Crystal record: CaH2Te2 (P-3m1)

CaH2Te2 was modelled from SrH2S2 (P-3m1; itself a constructed crystal) by replacing Sr by Ca, then replacing S by Te.

We optimised the atoms and lattice with plane-wave r2SCAN+rVV10 in our DFT code, keeping the symmetry. We then ran the hybrid HSE06 (our DFT code) on the result. For comparison we relaxed it with rVV10 (our DFT code).

Computing times, on virtual CPUs of a shared AMD EPYC server
Method | k-points | One run
r2SCAN+rVV10 (our DFT code) | 7×7×4 | 27 s on 1 CPU
r2SCAN+rVV10 (VASP) | 7×7×4 | not given
rVV10 (our DFT code) | 7×7×4 | 15 s on 1 CPU
MS1 (VASP) | 7×7×4 | not given
r2SCAN (GPAW) | 7×7×4 | not given
HISS (our DFT code) | 4×4×3 | 37 s on 1 CPU
HSE06 (our DFT code) | 4×4×3 | 30 s on 1 CPU
RPA@r2SCAN (VASP) | n/a | not given
HSE06+BSE (VASP) | 9×9×6 | not given
One run is the wall time to compute the 5-atom cell from scratch, at fixed geometry with those k-points, plus any analysis of its bands, orbitals and charges, which differs between methods. The time of a method with +BSE in its name includes its semilocal bands and screening, but not the run whose gap it borrows. The RPA's time for a cell covers about twenty starts of its program, on the primitive cell and several k-meshes, which count as one run.

A machine-learned potential finds that this structure, once disturbed, distorts and gains at least 5 meV per atom. Spin-orbit coupling is left out of the properties listed below, though the crystal holds Te.

data_CaH2Te2
_symmetry_space_group_name_H-M 'P-3m1'
_symmetry_Int_Tables_number 164
_cell_length_a 4.889
_cell_length_b 4.889
_cell_length_c 6.544
_cell_angle_alpha 90
_cell_angle_beta 90
_cell_angle_gamma 120
loop_
_atom_site_label
_atom_site_fract_x
_atom_site_fract_y
_atom_site_fract_z
H1 0.3333 0.6667 0.4796
Te1 0.3333 0.6667 0.2264
Ca1 0 0 0

Ca has 6 Te at 3.19 Å.

Property | r2SCAN+rVV10 | HSE06 | rVV10
Band gap (eV) | 2.43 | 2.98 | 1.91
Formation energy (eV/atom) | −0.559 | n/a | −0.447
Volume per atom (Å³) | 27.09 | n/a | 27.21
Bulk modulus (GPa) | 14 | n/a | 15
Harmonic-mean electron mass (m_e) | 0.510 | n/a | 0.501
Harmonic-mean hole mass (m_e) | 0.58 | n/a | 0.51

In r2SCAN+rVV10 the gap is indirect; the valence edge is mainly Te p. Local-orbital LDA in the program SIESTA disagrees on the volume per atom, giving 24.68 Å³. Excitons were added by the Bethe-Salpeter equation (HSE06+BSE, in VASP), on r2SCAN bands moved rigidly to the gap of HSE06. In tests, such excitons' binding energies lay 10 to 90% above those of published calculations. The ions are held still. In a polar crystal their screening weakens the real binding, at times severalfold if it is well under 1 eV. The equation's k-mesh and limited bands can put its refractive index 5% off, or 10% near the absorption edge. HSE06's gap is often 1 to 3 eV too narrow in a wide-gap crystal, and about 1 eV in a thin film, which puts the excitons too low by as much, and an index up to 15% too high. In HSE06+BSE, the lowest direct exciton's binding energy is 0.51 eV and the mean refractive index at 589 nm is 2.43. The binding energy counts from the smallest direct gap, and that exciton is dark or weak. The cohesive energies that follow leave out zero-point motion and spin-orbit coupling. Auxiliary-field quantum Monte Carlo (AFQMC, in our DFT code with VASP) gives a cohesive energy of 2.82 ± 0.05 eV/atom at the r2SCAN+rVV10 geometry, while PBEsol gives 2.93, r2SCAN gives 2.84, Hartree-Fock gives 1.84 and the RPA on Hartree-Fock's orbitals gives 2.59.

At 0 K, rVV10 finds no imaginary vibration at the zone centre, though local-orbital LDA in the program SIESTA finds it unstable, with imaginary vibration at the zone centre (down to 45i cm⁻¹). The RPA's numerical error is about 5 meV per atom in a crystal with a clear gap and 15 in one without, or at times three times that, so it doesn't resolve smaller differences. In RPA@r2SCAN (VASP), at the r2SCAN+rVV10 geometry, this crystal's formation energy from the elements is −0.549 eV/atom.